Relaxed structures from a DFT study of an adlayer of SiH on Si-terminated tetragonal WSi2(112)

They can include metastable forms and reference structures, such as a clean host or a free molecule. Learned potentials proposed many of the starting structures, and made any amorphous part.

A slab (HSi61W24), relaxed in rev-vdW-DF2 with the first 48 atoms held:
86
Lattice="12.8777 0 0 -3.2607 9.6582 0 0 0 25" pbc="T T F"
Si 3.079 3.092 6
Si 9.518 3.092 6
Si -0.154 6.311 6
Si 6.285 6.311 6
Si 3.051 9.531 6
Si 9.49 9.531 6
Si 5.51 2.3 6.67
Si 11.949 2.3 6.67
Si 2.276 5.519 6.67
Si 8.715 5.519 6.67
Si -0.957 8.739 6.67
Si 5.482 8.739 6.67
W 1.479 1.485 7.322
W 7.918 1.485 7.322
W 4.685 4.705 7.322
W 11.124 4.705 7.322
W 1.451 7.924 7.322
W 7.89 7.924 7.322
Si 3.887 0.671 7.973
Si 10.326 0.671 7.973
Si 0.654 3.89 7.973
Si 7.093 3.89 7.973
Si 3.86 7.109 7.973
Si 10.299 7.109 7.973
Si 3.085 3.098 8.643
Si 9.524 3.098 8.643
Si -0.148 6.317 8.643
Si 6.29 6.317 8.643
Si 3.057 9.537 8.643
Si 9.496 9.537 8.643
W 5.493 2.283 9.294
W 11.932 2.283 9.294
W 2.26 5.503 9.294
W 8.699 5.503 9.294
W -0.973 8.722 9.294
W 5.465 8.722 9.294
Si 1.462 1.468 9.946
Si 7.901 1.468 9.946
Si 4.668 4.688 9.946
Si 11.107 4.688 9.946
Si 1.435 7.907 9.946
Si 7.874 7.907 9.946
Si 3.893 0.676 10.616
Si 10.332 0.676 10.616
Si 0.66 3.896 10.616
Si 7.099 3.896 10.616
Si 3.866 7.115 10.616
Si 10.304 7.115 10.616
W 3.076 3.088 11.264
W 9.531 3.081 11.343
W -0.161 6.309 11.276
W 6.276 6.314 11.264
W 3.043 9.534 11.278
W 9.495 9.528 11.281
Si 5.502 2.293 11.881
Si 2.27 5.525 11.876
Si 8.717 5.517 11.886
Si -0.965 8.728 11.882
Si 5.47 8.726 11.867
Si 11.933 2.293 11.982
Si 1.502 1.473 12.632
Si 7.878 1.489 12.749
Si 4.634 4.683 12.743
Si 1.426 7.894 12.749
Si 7.847 7.913 12.724
Si 11.133 4.699 12.758
W 3.908 0.708 13.189
W 10.35 0.656 13.207
W 0.715 3.923 13.175
W 7.082 3.942 13.165
W 3.877 7.138 13.18
W 10.331 7.149 13.185
Si 3.042 3.073 13.884
Si 9.372 3.262 13.939
Si -0.159 6.267 13.894
Si 6.218 6.32 13.873
Si 9.463 9.486 13.895
Si 2.998 9.554 13.893
Si 5.347 8.925 14.346
Si 5.424 2.516 14.4
Si 2.332 5.564 14.386
Si 8.538 5.832 14.401
Si -0.778 8.663 14.389
Si -0.39 2.123 14.582
Si 10.377 1.864 15.44
H 9.771 1.736 16.803

A slab (HSi61W24), relaxed in rev-vdW-DF2 with the first 48 atoms held:
86
Lattice="12.8777 0 0 -3.2607 9.6582 0 0 0 25" pbc="T T F"
Si 3.079 3.092 6
Si 9.518 3.092 6
Si -0.154 6.311 6
Si 6.285 6.311 6
Si 3.051 9.531 6
Si 9.49 9.531 6
Si 5.51 2.3 6.67
Si 11.949 2.3 6.67
Si 2.276 5.519 6.67
Si 8.715 5.519 6.67
Si -0.957 8.739 6.67
Si 5.482 8.739 6.67
W 1.479 1.485 7.322
W 7.918 1.485 7.322
W 4.685 4.705 7.322
W 11.124 4.705 7.322
W 1.451 7.924 7.322
W 7.89 7.924 7.322
Si 3.887 0.671 7.973
Si 10.326 0.671 7.973
Si 0.654 3.89 7.973
Si 7.093 3.89 7.973
Si 3.86 7.109 7.973
Si 10.299 7.109 7.973
Si 3.085 3.098 8.643
Si 9.524 3.098 8.643
Si -0.148 6.317 8.643
Si 6.29 6.317 8.643
Si 3.057 9.537 8.643
Si 9.496 9.537 8.643
W 5.493 2.283 9.294
W 11.932 2.283 9.294
W 2.26 5.503 9.294
W 8.699 5.503 9.294
W -0.973 8.722 9.294
W 5.465 8.722 9.294
Si 1.462 1.468 9.946
Si 7.901 1.468 9.946
Si 4.668 4.688 9.946
Si 11.107 4.688 9.946
Si 1.435 7.907 9.946
Si 7.874 7.907 9.946
Si 3.893 0.676 10.616
Si 10.332 0.676 10.616
Si 0.66 3.896 10.616
Si 7.099 3.896 10.616
Si 3.866 7.115 10.616
Si 10.304 7.115 10.616
W 3.079 3.082 11.301
W 9.518 3.099 11.294
W -0.159 6.308 11.278
W 6.278 6.31 11.283
W 3.042 9.53 11.281
W 9.5 9.529 11.295
Si 5.498 2.301 11.894
Si 11.939 2.286 11.93
Si 2.258 5.522 11.897
Si 8.718 5.514 11.887
Si -0.957 8.716 11.9
Si 5.472 8.738 11.878
Si 1.505 1.435 12.535
Si 7.88 1.443 12.731
Si 4.692 4.702 12.718
Si 11.105 4.702 12.72
Si 7.849 7.895 12.727
Si 1.435 7.879 12.751
W 3.917 0.703 13.185
W 10.339 0.691 13.169
W 0.708 3.889 13.177
W 7.116 3.937 13.189
W 10.34 7.146 13.199
W 3.892 7.164 13.183
Si 3.122 3.072 13.918
Si 9.395 3.061 13.894
Si -0.133 6.218 13.913
Si 6.253 6.311 13.907
Si 3.038 9.497 13.903
Si 9.424 9.504 13.919
Si 5.746 2.207 14.419
Si 2.565 5.421 14.411
Si 8.646 5.74 14.398
Si -0.614 8.546 14.409
Si 5.579 8.778 14.394
Si 11.635 2.638 14.498
Si 0.952 1.898 14.901
H 1.546 1.759 16.268

A slab (H3Si63W24), relaxed in rev-vdW-DF2 with the first 48 atoms held:
90
Lattice="12.8777 0 0 -3.2607 9.6582 0 0 0 25" pbc="T T F"
Si 3.079 3.092 6
Si 9.518 3.092 6
Si -0.154 6.311 6
Si 6.285 6.311 6
Si 3.051 9.531 6
Si 9.49 9.531 6
Si 5.51 2.3 6.67
Si 11.949 2.3 6.67
Si 2.276 5.519 6.67
Si 8.715 5.519 6.67
Si -0.957 8.739 6.67
Si 5.482 8.739 6.67
W 1.479 1.485 7.322
W 7.918 1.485 7.322
W 4.685 4.705 7.322
W 11.124 4.705 7.322
W 1.451 7.924 7.322
W 7.89 7.924 7.322
Si 3.887 0.671 7.973
Si 10.326 0.671 7.973
Si 0.654 3.89 7.973
Si 7.093 3.89 7.973
Si 3.86 7.109 7.973
Si 10.299 7.109 7.973
Si 3.085 3.098 8.643
Si 9.524 3.098 8.643
Si -0.148 6.317 8.643
Si 6.29 6.317 8.643
Si 3.057 9.537 8.643
Si 9.496 9.537 8.643
W 5.493 2.283 9.294
W 11.932 2.283 9.294
W 2.26 5.503 9.294
W 8.699 5.503 9.294
W -0.973 8.722 9.294
W 5.465 8.722 9.294
Si 1.462 1.468 9.946
Si 7.901 1.468 9.946
Si 4.668 4.688 9.946
Si 11.107 4.688 9.946
Si 1.435 7.907 9.946
Si 7.874 7.907 9.946
Si 3.893 0.676 10.616
Si 10.332 0.676 10.616
Si 0.66 3.896 10.616
Si 7.099 3.896 10.616
Si 3.866 7.115 10.616
Si 10.304 7.115 10.616
W 3.079 3.097 11.267
W 9.522 3.081 11.348
W -0.15 6.3 11.348
W 6.284 6.316 11.267
W 3.056 9.52 11.348
W 9.49 9.536 11.267
Si 5.51 2.287 11.892
Si 8.716 5.506 11.892
Si -0.956 8.726 11.892
Si 11.917 2.295 11.973
Si 2.245 5.514 11.973
Si 5.451 8.733 11.973
Si 1.471 1.489 12.591
Si 4.676 4.709 12.59
Si 7.882 7.928 12.59
Si 7.922 1.472 12.751
Si 11.128 4.692 12.751
Si 1.456 7.911 12.751
W 10.364 0.648 13.2
W 3.879 0.735 13.184
W 0.692 3.867 13.2
W 7.084 3.955 13.184
W 3.898 7.087 13.2
W 10.29 7.174 13.184
Si 6.188 0.023 13.948
Si 3.029 3.056 13.874
Si 9.393 3.243 13.948
Si 6.235 6.276 13.874
Si -0.279 6.462 13.949
Si 9.44 9.495 13.874
Si 5.426 2.504 14.43
Si 8.632 5.723 14.43
Si -1.04 8.943 14.43
Si -0.448 2.118 14.581
Si 2.759 5.337 14.581
Si 5.963 8.557 14.582
Si 10.343 1.812 15.449
Si 0.67 5.031 15.449
Si 3.876 8.251 15.449
H 9.736 1.633 16.805
H 0.065 4.854 16.806
H 3.271 8.072 16.805

A slab (H3Si63W24), relaxed in rev-vdW-DF2 with the first 48 atoms held:
90
Lattice="12.8777 0 0 -3.2607 9.6582 0 0 0 25" pbc="T T F"
Si 3.079 3.092 6
Si 9.518 3.092 6
Si -0.154 6.311 6
Si 6.285 6.311 6
Si 3.051 9.531 6
Si 9.49 9.531 6
Si 5.51 2.3 6.67
Si 11.949 2.3 6.67
Si 2.276 5.519 6.67
Si 8.715 5.519 6.67
Si -0.957 8.739 6.67
Si 5.482 8.739 6.67
W 1.479 1.485 7.322
W 7.918 1.485 7.322
W 4.685 4.705 7.322
W 11.124 4.705 7.322
W 1.451 7.924 7.322
W 7.89 7.924 7.322
Si 3.887 0.671 7.973
Si 10.326 0.671 7.973
Si 0.654 3.89 7.973
Si 7.093 3.89 7.973
Si 3.86 7.109 7.973
Si 10.299 7.109 7.973
Si 3.085 3.098 8.643
Si 9.524 3.098 8.643
Si -0.148 6.317 8.643
Si 6.29 6.317 8.643
Si 3.057 9.537 8.643
Si 9.496 9.537 8.643
W 5.493 2.283 9.294
W 11.932 2.283 9.294
W 2.26 5.503 9.294
W 8.699 5.503 9.294
W -0.973 8.722 9.294
W 5.465 8.722 9.294
Si 1.462 1.468 9.946
Si 7.901 1.468 9.946
Si 4.668 4.688 9.946
Si 11.107 4.688 9.946
Si 1.435 7.907 9.946
Si 7.874 7.907 9.946
Si 3.893 0.676 10.616
Si 10.332 0.676 10.616
Si 0.66 3.896 10.616
Si 7.099 3.896 10.616
Si 3.866 7.115 10.616
Si 10.304 7.115 10.616
W 3.078 3.084 11.244
W -0.152 6.297 11.324
W 6.29 6.311 11.276
W 9.49 9.523 11.282
W 3.038 9.55 11.302
W 9.518 3.084 11.358
Si 5.483 2.305 11.911
Si 8.72 5.502 11.902
Si -0.944 8.711 11.878
Si 5.465 8.723 11.869
Si 11.904 2.285 11.986
Si 2.255 5.514 11.991
Si 1.479 1.46 12.598
Si 4.632 4.691 12.592
Si 7.885 1.49 12.726
Si 7.885 7.931 12.665
Si 11.127 4.704 12.778
Si 1.474 7.878 12.78
W 0.666 3.854 13.135
W 3.883 0.709 13.188
W 10.324 0.652 13.223
W 7.045 3.953 13.183
W 3.957 7.144 13.193
W 10.348 7.16 13.198
Si 3.025 3.062 13.825
Si -0.141 6.314 13.938
Si 6.289 6.309 13.882
Si 3.022 9.463 13.906
Si 9.44 9.49 13.899
Si 9.333 3.282 13.975
Si 5.491 8.789 14.347
Si 8.576 5.878 14.431
Si -0.924 8.82 14.379
Si 5.701 2.075 14.503
Si -0.402 2.114 14.604
Si 3.694 5.268 14.976
Si 1.346 4.938 15.276
Si 10.373 1.909 15.461
Si 5.777 4.155 15.534
H 0.743 4.795 16.65
H 9.768 1.676 16.808
H 6.586 4.356 16.786

A slab (H3Si63W24), relaxed in rev-vdW-DF2 with the first 48 atoms held:
90
Lattice="12.8777 0 0 -3.2607 9.6582 0 0 0 25" pbc="T T F"
Si 3.079 3.092 6
Si 9.518 3.092 6
Si -0.154 6.311 6
Si 6.285 6.311 6
Si 3.051 9.531 6
Si 9.49 9.531 6
Si 5.51 2.3 6.67
Si 11.949 2.3 6.67
Si 2.276 5.519 6.67
Si 8.715 5.519 6.67
Si -0.957 8.739 6.67
Si 5.482 8.739 6.67
W 1.479 1.485 7.322
W 7.918 1.485 7.322
W 4.685 4.705 7.322
W 11.124 4.705 7.322
W 1.451 7.924 7.322
W 7.89 7.924 7.322
Si 3.887 0.671 7.973
Si 10.326 0.671 7.973
Si 0.654 3.89 7.973
Si 7.093 3.89 7.973
Si 3.86 7.109 7.973
Si 10.299 7.109 7.973
Si 3.085 3.098 8.643
Si 9.524 3.098 8.643
Si -0.148 6.317 8.643
Si 6.29 6.317 8.643
Si 3.057 9.537 8.643
Si 9.496 9.537 8.643
W 5.493 2.283 9.294
W 11.932 2.283 9.294
W 2.26 5.503 9.294
W 8.699 5.503 9.294
W -0.973 8.722 9.294
W 5.465 8.722 9.294
Si 1.462 1.468 9.946
Si 7.901 1.468 9.946
Si 4.668 4.688 9.946
Si 11.107 4.688 9.946
Si 1.435 7.907 9.946
Si 7.874 7.907 9.946
Si 3.893 0.676 10.616
Si 10.332 0.676 10.616
Si 0.66 3.896 10.616
Si 7.099 3.896 10.616
Si 3.866 7.115 10.616
Si 10.304 7.115 10.616
W 3.075 3.092 11.289
W -0.162 6.297 11.263
W 6.284 6.308 11.285
W 3.049 9.543 11.301
W 9.497 9.527 11.284
W 9.526 3.078 11.355
Si 5.502 2.296 11.909
Si 8.73 5.504 11.898
Si -0.947 8.715 11.875
Si 5.468 8.719 11.871
Si 11.924 2.291 11.992
Si 2.244 5.517 12.002
Si 1.498 1.437 12.623
Si 4.648 4.685 12.613
Si 7.899 1.481 12.723
Si 7.896 7.933 12.666
Si 11.127 4.699 12.761
Si 1.464 7.835 12.785
W 3.913 0.679 13.18
W 10.336 0.653 13.217
W 0.658 3.886 13.169
W 7.075 3.951 13.169
W 3.955 7.136 13.22
W 10.351 7.153 13.174
Si 3.108 2.967 13.844
Si -0.107 6.236 13.878
Si 6.326 6.314 13.878
Si 3.016 9.446 13.909
Si 9.467 9.451 13.906
Si 9.353 3.273 13.973
Si 5.509 8.796 14.345
Si 8.616 5.855 14.425
Si -0.666 8.572 14.371
Si 5.758 2.061 14.489
Si -0.397 2.054 14.588
Si 3.807 5.328 15.041
Si 1.765 4.215 15.376
Si 10.382 1.898 15.464
Si 5.849 4.135 15.521
H 1.729 3.333 16.605
H 9.762 1.648 16.802
H 6.673 4.323 16.765

A slab (H3Si63W24), relaxed in rev-vdW-DF2 with the first 48 atoms held:
90
Lattice="12.8777 0 0 -3.2607 9.6582 0 0 0 25" pbc="T T F"
Si 3.079 3.092 6
Si 9.518 3.092 6
Si -0.154 6.311 6
Si 6.285 6.311 6
Si 3.051 9.531 6
Si 9.49 9.531 6
Si 5.51 2.3 6.67
Si 11.949 2.3 6.67
Si 2.276 5.519 6.67
Si 8.715 5.519 6.67
Si -0.957 8.739 6.67
Si 5.482 8.739 6.67
W 1.479 1.485 7.322
W 7.918 1.485 7.322
W 4.685 4.705 7.322
W 11.124 4.705 7.322
W 1.451 7.924 7.322
W 7.89 7.924 7.322
Si 3.887 0.671 7.973
Si 10.326 0.671 7.973
Si 0.654 3.89 7.973
Si 7.093 3.89 7.973
Si 3.86 7.109 7.973
Si 10.299 7.109 7.973
Si 3.085 3.098 8.643
Si 9.524 3.098 8.643
Si -0.148 6.317 8.643
Si 6.29 6.317 8.643
Si 3.057 9.537 8.643
Si 9.496 9.537 8.643
W 5.493 2.283 9.294
W 11.932 2.283 9.294
W 2.26 5.503 9.294
W 8.699 5.503 9.294
W -0.973 8.722 9.294
W 5.465 8.722 9.294
Si 1.462 1.468 9.946
Si 7.901 1.468 9.946
Si 4.668 4.688 9.946
Si 11.107 4.688 9.946
Si 1.435 7.907 9.946
Si 7.874 7.907 9.946
Si 3.893 0.676 10.616
Si 10.332 0.676 10.616
Si 0.66 3.896 10.616
Si 7.099 3.896 10.616
Si 3.866 7.115 10.616
Si 10.304 7.115 10.616
W 3.081 3.095 11.285
W 9.512 3.104 11.304
W -0.154 6.302 11.336
W 6.29 6.311 11.277
W 3.05 9.514 11.347
W 9.501 9.536 11.288
Si 5.509 2.292 11.903
Si 8.71 5.508 11.891
Si -0.957 8.723 11.906
Si 11.924 2.291 11.951
Si 2.235 5.504 11.984
Si 5.458 8.728 11.974
Si 1.481 1.469 12.514
Si 4.705 4.72 12.599
Si 7.877 7.92 12.598
Si 7.912 1.45 12.729
Si 11.104 4.692 12.708
Si 1.445 7.899 12.762
W 3.886 0.73 13.178
W 10.344 0.688 13.151
W 0.702 3.835 13.226
W 7.102 3.949 13.195
W 3.893 7.088 13.199
W 10.3 7.177 13.202
Si 9.385 3.04 13.907
Si 3.102 3.082 13.871
Si 6.261 6.304 13.893
Si -0.272 6.425 13.944
Si 9.373 9.505 13.923
Si 6.195 0 13.951
Si 8.742 5.598 14.415
Si 5.51 2.423 14.468
Si -0.945 8.845 14.453
Si 11.586 2.595 14.567
Si 2.797 5.337 14.602
Si 6.046 8.61 14.631
Si 0.861 1.882 14.961
Si 3.923 8.234 15.447
Si 0.707 5.072 15.477
H 1.569 1.897 16.284
H 0.047 4.752 16.784
H 3.298 8.079 16.798

A slab (H6Si66W24), relaxed in rev-vdW-DF2 with the first 48 atoms held:
96
Lattice="12.8777 0 0 -3.2607 9.6582 0 0 0 25" pbc="T T F"
Si 3.079 3.092 6
Si 9.518 3.092 6
Si -0.154 6.311 6
Si 6.285 6.311 6
Si 3.051 9.531 6
Si 9.49 9.531 6
Si 5.51 2.3 6.67
Si 11.949 2.3 6.67
Si 2.276 5.519 6.67
Si 8.715 5.519 6.67
Si -0.957 8.739 6.67
Si 5.482 8.739 6.67
W 1.479 1.485 7.322
W 7.918 1.485 7.322
W 4.685 4.705 7.322
W 11.124 4.705 7.322
W 1.451 7.924 7.322
W 7.89 7.924 7.322
Si 3.887 0.671 7.973
Si 10.326 0.671 7.973
Si 0.654 3.89 7.973
Si 7.093 3.89 7.973
Si 3.86 7.109 7.973
Si 10.299 7.109 7.973
Si 3.085 3.098 8.643
Si 9.524 3.098 8.643
Si -0.148 6.317 8.643
Si 6.29 6.317 8.643
Si 3.057 9.537 8.643
Si 9.496 9.537 8.643
W 5.493 2.283 9.294
W 11.932 2.283 9.294
W 2.26 5.503 9.294
W 8.699 5.503 9.294
W -0.973 8.722 9.294
W 5.465 8.722 9.294
Si 1.462 1.468 9.946
Si 7.901 1.468 9.946
Si 4.668 4.688 9.946
Si 11.107 4.688 9.946
Si 1.435 7.907 9.946
Si 7.874 7.907 9.946
Si 3.893 0.676 10.616
Si 10.332 0.676 10.616
Si 0.66 3.896 10.616
Si 7.099 3.896 10.616
Si 3.866 7.115 10.616
Si 10.304 7.115 10.616
W 3.08 3.084 11.295
W 9.499 3.115 11.31
W -0.154 6.317 11.34
W 6.293 6.314 11.302
W 9.499 9.519 11.303
W 3.062 9.523 11.364
Si 11.921 2.279 11.931
Si 2.23 5.507 11.95
Si 8.709 5.522 11.933
Si -0.96 8.711 11.943
Si 5.507 2.267 11.954
Si 5.438 8.696 12.017
Si 4.706 4.69 12.418
Si 1.457 1.494 12.471
Si 7.914 1.52 12.627
Si 11.09 4.673 12.633
Si 1.439 7.92 12.646
Si 7.894 7.918 12.595
W 3.891 0.723 13.214
W 10.378 0.717 13.207
W 0.672 3.878 13.179
W 7.081 3.95 13.189
W 3.82 6.969 13.239
W 10.337 7.154 13.249
Si 3.061 3.074 13.873
Si 9.472 3.066 13.928
Si 6.253 6.383 13.875
Si 9.478 9.542 13.918
Si -0.329 6.076 13.995
Si 3.084 9.568 14.011
Si 11.816 2.59 14.519
Si 8.815 5.342 14.55
Si 5.559 2.36 14.575
Si -0.707 8.605 14.632
Si 2.108 5.474 14.714
Si 1.787 1.163 14.89
Si 4.469 4.892 14.863
Si 8.592 0.358 15.004
Si 7.011 8.362 15.067
Si 2.942 7.801 15.518
Si 9.16 7.383 15.567
Si 0.709 7.236 15.907
H 8.447 1.28 16.188
H 1.68 1.725 16.277
H 4.919 4.973 16.291
H 3.82 7.786 16.738
H 9.872 7.547 16.877
H 0.18 6.62 17.169

A slab (H6Si66W24), relaxed in rev-vdW-DF2 with the first 48 atoms held:
96
Lattice="12.8777 0 0 -3.2607 9.6582 0 0 0 25" pbc="T T F"
Si 3.079 3.092 6
Si 9.518 3.092 6
Si -0.154 6.311 6
Si 6.285 6.311 6
Si 3.051 9.531 6
Si 9.49 9.531 6
Si 5.51 2.3 6.67
Si 11.949 2.3 6.67
Si 2.276 5.519 6.67
Si 8.715 5.519 6.67
Si -0.957 8.739 6.67
Si 5.482 8.739 6.67
W 1.479 1.485 7.322
W 7.918 1.485 7.322
W 4.685 4.705 7.322
W 11.124 4.705 7.322
W 1.451 7.924 7.322
W 7.89 7.924 7.322
Si 3.887 0.671 7.973
Si 10.326 0.671 7.973
Si 0.654 3.89 7.973
Si 7.093 3.89 7.973
Si 3.86 7.109 7.973
Si 10.299 7.109 7.973
Si 3.085 3.098 8.643
Si 9.524 3.098 8.643
Si -0.148 6.317 8.643
Si 6.29 6.317 8.643
Si 3.057 9.537 8.643
Si 9.496 9.537 8.643
W 5.493 2.283 9.294
W 11.932 2.283 9.294
W 2.26 5.503 9.294
W 8.699 5.503 9.294
W -0.973 8.722 9.294
W 5.465 8.722 9.294
Si 1.462 1.468 9.946
Si 7.901 1.468 9.946
Si 4.668 4.688 9.946
Si 11.107 4.688 9.946
Si 1.435 7.907 9.946
Si 7.874 7.907 9.946
Si 3.893 0.676 10.616
Si 10.332 0.676 10.616
Si 0.66 3.896 10.616
Si 7.099 3.896 10.616
Si 3.866 7.115 10.616
Si 10.304 7.115 10.616
W 3.074 3.081 11.246
W 9.51 3.108 11.345
W -0.151 6.3 11.283
W 6.29 6.288 11.255
W 3.046 9.535 11.293
W 9.497 9.539 11.278
Si 11.942 2.307 11.938
Si 2.274 5.507 11.899
Si 8.706 5.494 11.897
Si -0.951 8.745 11.856
Si 5.463 8.703 11.947
Si 5.49 2.295 11.979
Si 7.933 1.441 12.579
Si 7.903 7.933 12.634
Si 1.427 1.428 12.726
Si 4.636 4.65 12.737
Si 11.12 4.699 12.662
Si 1.453 7.877 12.734
W 10.353 0.678 13.135
W 3.894 0.691 13.244
W 0.674 3.944 13.233
W 3.895 7.124 13.215
W 10.329 7.138 13.159
W 7.089 3.939 13.324
Si 2.953 3.012 13.801
Si 6.338 6.371 13.781
Si -0.122 6.254 13.9
Si 3.01 9.384 13.909
Si 9.473 9.388 13.897
Si 9.384 2.873 13.992
Si -0.735 8.55 14.316
Si 12.224 1.925 14.477
Si 8.987 5.529 14.493
Si 6.1 1.945 14.603
Si 2.707 5.279 14.573
Si 5.957 8.661 14.613
Si 4.073 1.758 15.721
Si -0.307 3.865 15.655
Si 6.024 4.791 15.68
Si 4.807 6.97 15.681
Si 10.258 4.128 15.861
Si 3.843 4.056 16.291
H 3.801 0.853 16.891
H 0.518 3.855 16.91
H 6.958 4.839 16.859
H 3.931 7.066 16.915
H 9.58 3.437 17.014
H 3.627 4.304 17.763

A slab (H6Si66W24), relaxed in rev-vdW-DF2 with the first 48 atoms held:
96
Lattice="12.8777 0 0 -3.2607 9.6582 0 0 0 25" pbc="T T F"
Si 3.079 3.092 6
Si 9.518 3.092 6
Si -0.154 6.311 6
Si 6.285 6.311 6
Si 3.051 9.531 6
Si 9.49 9.531 6
Si 5.51 2.3 6.67
Si 11.949 2.3 6.67
Si 2.276 5.519 6.67
Si 8.715 5.519 6.67
Si -0.957 8.739 6.67
Si 5.482 8.739 6.67
W 1.479 1.485 7.322
W 7.918 1.485 7.322
W 4.685 4.705 7.322
W 11.124 4.705 7.322
W 1.451 7.924 7.322
W 7.89 7.924 7.322
Si 3.887 0.671 7.973
Si 10.326 0.671 7.973
Si 0.654 3.89 7.973
Si 7.093 3.89 7.973
Si 3.86 7.109 7.973
Si 10.299 7.109 7.973
Si 3.085 3.098 8.643
Si 9.524 3.098 8.643
Si -0.148 6.317 8.643
Si 6.29 6.317 8.643
Si 3.057 9.537 8.643
Si 9.496 9.537 8.643
W 5.493 2.283 9.294
W 11.932 2.283 9.294
W 2.26 5.503 9.294
W 8.699 5.503 9.294
W -0.973 8.722 9.294
W 5.465 8.722 9.294
Si 1.462 1.468 9.946
Si 7.901 1.468 9.946
Si 4.668 4.688 9.946
Si 11.107 4.688 9.946
Si 1.435 7.907 9.946
Si 7.874 7.907 9.946
Si 3.893 0.676 10.616
Si 10.332 0.676 10.616
Si 0.66 3.896 10.616
Si 7.099 3.896 10.616
Si 3.866 7.115 10.616
Si 10.304 7.115 10.616
W 3.082 3.078 11.332
W 9.503 3.11 11.275
W -0.169 6.32 11.302
W 6.289 6.293 11.293
W 9.506 9.509 11.319
W 3.048 9.559 11.342
Si 5.488 2.267 11.948
Si 2.261 5.512 11.905
Si 11.941 2.289 11.953
Si 8.69 5.524 11.967
Si -0.989 8.7 12.011
Si 5.461 8.709 11.985
Si 1.477 1.493 12.527
Si 11.133 4.687 12.475
Si 7.885 1.545 12.581
Si 1.437 7.919 12.63
Si 7.86 7.892 12.6
Si 4.666 4.704 12.666
W 3.825 7.065 13.124
W 10.377 0.752 13.168
W 0.662 3.904 13.154
W 3.9 0.671 13.317
W 7.141 3.961 13.254
W 10.299 7.039 13.276
Si 9.447 3.014 13.857
Si 3.024 3.128 13.941
Si -0.106 6.315 13.857
Si 6.108 6.356 13.901
Si 3.264 9.42 13.938
Si 9.413 9.518 13.94
Si 5.348 2.739 14.468
Si 2.199 5.522 14.536
Si 11.89 2.446 14.633
Si 8.637 5.458 14.834
Si 1.775 0.971 14.928
Si -0.572 8.49 14.904
Si 8.6 0.469 14.984
Si 10.904 4.86 14.961
Si 6.891 8.392 14.993
Si 9.065 7.643 15.54
Si 3.041 7.397 15.559
Si 1.487 9.228 15.659
H 8.438 1.349 16.191
H 1.648 1.734 16.215
H -1.26 5.139 16.26
H 3.974 7.389 16.733
H 4.891 0.49 16.839
H 9.796 7.867 16.832

A slab (H6Si66W24), relaxed in rev-vdW-DF2 with the first 48 atoms held:
96
Lattice="12.8777 0 0 -3.2607 9.6582 0 0 0 25" pbc="T T F"
Si 3.079 3.092 6
Si 9.518 3.092 6
Si -0.154 6.311 6
Si 6.285 6.311 6
Si 3.051 9.531 6
Si 9.49 9.531 6
Si 5.51 2.3 6.67
Si 11.949 2.3 6.67
Si 2.276 5.519 6.67
Si 8.715 5.519 6.67
Si -0.957 8.739 6.67
Si 5.482 8.739 6.67
W 1.479 1.485 7.322
W 7.918 1.485 7.322
W 4.685 4.705 7.322
W 11.124 4.705 7.322
W 1.451 7.924 7.322
W 7.89 7.924 7.322
Si 3.887 0.671 7.973
Si 10.326 0.671 7.973
Si 0.654 3.89 7.973
Si 7.093 3.89 7.973
Si 3.86 7.109 7.973
Si 10.299 7.109 7.973
Si 3.085 3.098 8.643
Si 9.524 3.098 8.643
Si -0.148 6.317 8.643
Si 6.29 6.317 8.643
Si 3.057 9.537 8.643
Si 9.496 9.537 8.643
W 5.493 2.283 9.294
W 11.932 2.283 9.294
W 2.26 5.503 9.294
W 8.699 5.503 9.294
W -0.973 8.722 9.294
W 5.465 8.722 9.294
Si 1.462 1.468 9.946
Si 7.901 1.468 9.946
Si 4.668 4.688 9.946
Si 11.107 4.688 9.946
Si 1.435 7.907 9.946
Si 7.874 7.907 9.946
Si 3.893 0.676 10.616
Si 10.332 0.676 10.616
Si 0.66 3.896 10.616
Si 7.099 3.896 10.616
Si 3.866 7.115 10.616
Si 10.304 7.115 10.616
W 3.079 3.099 11.273
W 9.514 3.095 11.3
W -0.168 6.325 11.335
W 6.284 6.31 11.307
W 3.058 9.526 11.3
W 9.507 9.535 11.335
Si 5.505 2.296 11.866
Si 2.256 5.536 11.93
Si 8.708 5.525 11.928
Si 5.466 8.706 11.932
Si 11.934 2.289 12.02
Si -0.974 8.711 12.008
Si 1.5 1.495 12.616
Si 7.851 7.905 12.624
Si 7.886 1.466 12.673
Si 4.626 4.666 12.703
Si 11.108 4.662 12.709
Si 1.442 7.928 12.659
W 10.305 0.657 13.132
W 3.948 0.714 13.161
W 0.706 3.924 13.151
W 7.085 3.899 13.171
W 3.864 7.133 13.192
W 10.279 7.127 13.243
Si 3.062 2.973 13.878
Si 9.445 3.07 13.858
Si 6.148 6.179 13.92
Si 3.055 9.471 13.945
Si 9.33 9.461 13.943
Si -0.288 6.139 13.967
Si 5.617 2.278 14.354
Si 2.571 5.186 14.457
Si 8.778 5.296 14.509
Si 5.473 8.931 14.52
Si -0.713 9.012 14.747
Si -0.005 2.626 15.08
Si 10.714 1.755 15.331
Si 2.875 7.148 15.621
Si 9.221 7.25 15.637
Si 0.56 7.377 15.802
Si 6.873 7.478 15.793
Si 0.992 0.69 15.859
H 10.024 1.63 16.663
H 0.149 0.05 16.941
H 6.289 6.687 16.938
H 3.702 7.173 16.873
H 9.982 7.159 16.925
H -0.056 6.655 16.974
